Relaxed surfaces of TlSi17Ta36C18 (P-6m2)

Miller indices refer to the conventional cell with roughly a = 9.6 Å, c = 12.4 Å. A slab's termination, or an adsorbate's site, needn't be the most stable one. Unless it was free, the lattice is the bulk crystal's, which may come from another functional.

A (10-10) slab (36 C, 34 Si, 72 Ta and 2 Tl atoms), relaxed in r2SCAN with the first 78 atoms held:
144
Lattice="9.6515 0 0 0 12.3501 0 0 0 32.5612" pbc="T T F"
C 1.605 3.069 12.096
C 4.826 3.138 12.067
C 8.047 3.069 12.096
C 4.826 9.212 12.067
C 1.605 9.282 12.096
C 8.047 9.282 12.096
Si 0 0 13.022
Si 3.289 0 13.009
Si 6.363 0 13.009
Ta 0 4.237 13.022
Ta 3.194 4.309 13.016
Ta 6.457 4.309 13.016
Ta 3.194 8.041 13.016
Ta 6.457 8.041 13.016
Ta 0 8.113 13.022
Ta 4.826 2.017 13.885
Si 1.568 6.175 13.928
Si 4.826 6.175 13.92
Si 8.083 6.175 13.928
Ta 4.826 10.333 13.885
Ta 1.631 1.872 13.964
Ta 8.021 1.872 13.964
Ta 1.631 10.479 13.964
Ta 8.021 10.479 13.964
C 0 3.069 14.875
C 3.21 3.13 14.876
C 6.441 3.13 14.876
C 3.21 9.22 14.876
C 6.441 9.22 14.876
C 0 9.282 14.875
Tl 4.826 0 15.808
Ta 1.592 4.309 15.792
Ta 4.826 4.331 15.808
Ta 8.06 4.309 15.792
Ta 1.592 8.041 15.792
Ta 4.826 8.019 15.808
Ta 8.06 8.041 15.792
Si 1.633 0 15.877
Si 8.019 0 15.877
Ta 0 1.906 16.742
Si 0 6.175 16.73
Ta 0 10.444 16.742
Ta 3.16 2.017 16.77
Ta 6.492 2.017 16.77
Si 3.19 6.175 16.753
Si 6.462 6.175 16.753
Ta 3.16 10.333 16.77
Ta 6.492 10.333 16.77
C 1.586 3.138 17.679
C 4.826 3.13 17.674
C 8.066 3.138 17.679
C 1.586 9.212 17.679
C 4.826 9.22 17.674
C 8.066 9.212 17.679
Si 3.17 0 18.539
Si 6.482 0 18.539
Si 0 0 18.595
Ta 0 4.306 18.595
Ta 3.223 4.309 18.617
Ta 6.428 4.309 18.617
Ta 0 8.044 18.595
Ta 3.223 8.041 18.617
Ta 6.428 8.041 18.617
Ta 1.604 1.906 19.521
Ta 4.826 1.872 19.497
Ta 8.047 1.906 19.521
Si 1.615 6.175 19.527
Si 8.037 6.175 19.527
Ta 1.604 10.444 19.521
Ta 8.047 10.444 19.521
Ta 4.826 10.479 19.497
Si 4.826 6.175 19.57
C 0 3.138 20.426
C 0 9.212 20.426
C 3.221 3.069 20.454
C 6.43 3.069 20.454
C 3.221 9.282 20.454
C 6.43 9.282 20.454
Tl 0 0 7.001
Si 3.149 0 7.573
Si 6.502 0 7.573
Ta 1.637 1.905 8.535
Ta 8.014 1.905 8.535
Ta 1.637 10.445 8.535
Ta 8.014 10.445 8.535
Ta 4.826 1.792 8.566
Ta 4.826 10.558 8.566
C 3.218 3.125 9.236
C 6.433 3.125 9.236
C 3.218 9.225 9.236
C 6.433 9.225 9.236
C 0 3.12 9.259
C 0 9.23 9.259
Si 1.643 0 10.205
Si 8.008 0 10.205
Ta 4.826 4.196 10.249
Ta 4.826 8.154 10.249
Si 4.826 0 10.312
Ta 1.599 4.202 10.285
Ta 8.052 4.202 10.285
Ta 1.599 8.148 10.285
Ta 8.052 8.148 10.285
Si 0 6.175 11.047
Si 3.219 6.175 11.011
Si 6.433 6.175 11.011
Ta 0 1.821 11.172
Ta 3.22 1.865 11.198
Ta 6.432 1.865 11.198
Ta 0 10.529 11.172
Ta 3.22 10.486 11.198
Ta 6.432 10.486 11.198
Ta 1.618 4.33 21.345
Ta 4.826 4.296 21.349
Ta 8.034 4.33 21.345
Ta 1.618 8.02 21.345
Ta 8.034 8.02 21.345
Ta 4.826 8.054 21.349
Si 1.581 0 21.519
Si 4.826 0 21.523
Si 8.07 0 21.519
Si 0 6.175 22.247
Ta 0 2.01 22.258
Ta 3.209 1.971 22.276
Ta 6.442 1.971 22.276
Si 3.233 6.175 22.263
Si 6.419 6.175 22.263
Ta 0 10.34 22.258
Ta 3.209 10.379 22.276
Ta 6.442 10.379 22.276
C 1.607 3.079 23.291
C 4.826 3.054 23.297
C 8.045 3.079 23.291
C 1.607 9.271 23.291
C 4.826 9.296 23.297
C 8.045 9.271 23.291
Ta 3.222 4.343 23.995
Ta 6.43 4.343 23.995
Ta 0 4.371 23.997
Ta 0 7.979 23.997
Ta 3.222 8.007 23.995
Ta 6.43 8.007 23.995
Si 1.631 6.175 25.012
Si 4.826 6.175 25.002
Si 8.02 6.175 25.012

A (10-11) slab (36 C, 34 Si, 72 Ta and 2 Tl atoms), relaxed in r2SCAN with the first 51 atoms held:
144
Lattice="9.6515 0 0 4.8257 14.9127 0 0 0 28.7094" pbc="T T F"
C 8.047 10.165 12.035
C 11.256 10.165 12.035
C 4.826 10.238 12.051
Ta 8.021 8.127 12.912
Ta 11.282 8.127 12.912
Ta 4.826 8.292 12.928
Si 9.651 13.234 13.044
Si 6.441 13.258 13.009
Si 12.862 13.258 13.009
Ta 3.16 3.334 13.056
Ta 6.492 3.334 13.056
Ta 9.651 3.441 13.095
C 1.586 1.896 13.181
C 4.826 1.905 13.181
C 8.066 1.896 13.181
Ta 3.223 0.4 13.302
Ta 6.428 0.4 13.302
Ta 9.651 0.416 13.284
Tl 4.826 5.543 13.39
Si 8.019 5.505 13.447
Si 11.284 5.505 13.447
Ta 9.651 10.614 13.458
Ta 6.457 10.677 13.493
Ta 12.846 10.677 13.493
C 9.651 8.607 14.337
C 3.21 8.658 14.372
C 6.441 8.658 14.372
Ta 9.651 6.598 15.232
Ta 3.16 6.674 15.317
Ta 6.492 6.674 15.317
Si 4.826 11.716 15.287
Si 8.083 11.711 15.294
Si 11.22 11.711 15.294
Ta 1.604 1.884 15.396
Ta 4.826 1.925 15.396
Ta 8.047 1.884 15.396
C 3.221 0.398 15.518
C 6.43 0.398 15.518
C 9.651 0.357 15.456
Ta 6.457 13.768 15.585
Ta 9.651 13.823 15.63
Ta 12.846 13.768 15.585
Si 3.17 4.012 15.652
Si 6.482 4.012 15.652
Si 9.651 3.981 15.698
Ta 4.826 9.13 15.818
Ta 8.06 9.121 15.792
Ta 11.243 9.121 15.792
C 4.826 7.09 16.69
C 8.066 7.093 16.698
C 11.237 7.093 16.698
C 8.004 13.248 7.667
C 11.299 13.248 7.667
Si 1.37 1.527 8.221
Si 8.281 1.527 8.221
Si 4.826 1.598 8.166
C 4.826 5.08 8.449
Si 4.826 8.784 8.384
Si 7.935 8.778 8.365
Si 11.368 8.778 8.365
Ta 8.02 11.375 8.42
Ta 11.283 11.375 8.42
Ta 4.826 11.344 8.496
C 8.057 5.155 8.585
C 11.246 5.155 8.585
Ta 3.178 3.618 8.716
Ta 6.473 3.618 8.716
Ta 3.238 6.559 8.693
Ta 6.414 6.559 8.693
Ta 9.651 6.625 8.739
Ta 9.651 13.901 8.747
Ta 9.651 3.687 8.786
Ta 6.484 13.839 8.862
Ta 12.819 13.839 8.862
C 9.651 11.724 9.723
C 6.444 11.764 9.783
C 12.859 11.764 9.783
Ta 3.22 9.697 10.61
Ta 6.432 9.697 10.61
Ta 9.651 9.657 10.594
Ta 4.826 4.924 10.709
Si 4.826 14.817 10.683
Si 8.033 14.804 10.681
Si 11.27 14.804 10.681
Ta 4.826 1.929 10.946
C 3.203 3.446 10.859
C 6.448 3.446 10.859
C 9.651 3.505 10.915
Ta 1.636 5.023 10.906
Ta 8.015 5.023 10.906
Ta 1.588 1.957 10.964
Ta 8.064 1.957 10.964
Si 3.305 7.132 11.104
Si 6.346 7.132 11.104
Si 9.651 7.107 11.142
Ta 4.826 12.236 11.209
Ta 8.053 12.207 11.204
Ta 11.25 12.207 11.204
Ta 4.826 5.027 17.472
Ta 8.035 5.038 17.503
Ta 11.268 5.038 17.503
Ta 9.651 0.3 17.625
Si 6.45 10.12 17.591
Si 9.651 10.139 17.579
Si 12.853 10.12 17.591
Ta 3.192 0.374 17.729
Ta 6.46 0.374 17.729
Ta 4.826 12.192 17.818
Ta 8.049 12.221 17.814
Ta 11.254 12.221 17.814
C 6.442 13.727 17.783
C 12.861 13.727 17.783
C 9.651 13.766 17.801
Si 1.5 2.41 18.045
Si 4.826 2.426 18.021
Si 8.152 2.41 18.045
Ta 3.223 7.575 18.134
Ta 6.428 7.575 18.134
Ta 9.651 7.593 18.119
C 3.231 5.485 18.941
C 6.421 5.485 18.941
C 9.651 5.596 18.9
Ta 3.238 3.346 19.831
Ta 6.413 3.346 19.831
Ta 9.651 3.652 19.765
Ta 6.462 13.529 19.92
Ta 12.841 13.529 19.92
Ta 9.651 13.55 19.918
Ta 6.425 10.629 20.004
Ta 9.651 10.629 19.987
Ta 12.878 10.629 20.004
C 8.036 12.074 20.137
C 11.267 12.074 20.137
C 4.826 12.084 20.161
Ta 4.826 5.818 20.274
Ta 8.046 5.892 20.263
Ta 11.257 5.892 20.263
Si 8.059 8.448 20.331
Si 11.244 8.448 20.331
Si 4.826 8.42 20.389
Si 3.319 0.724 20.466
Si 6.332 0.724 20.466
Tl 9.651 1.041 20.873
C 4.826 3.92 20.978
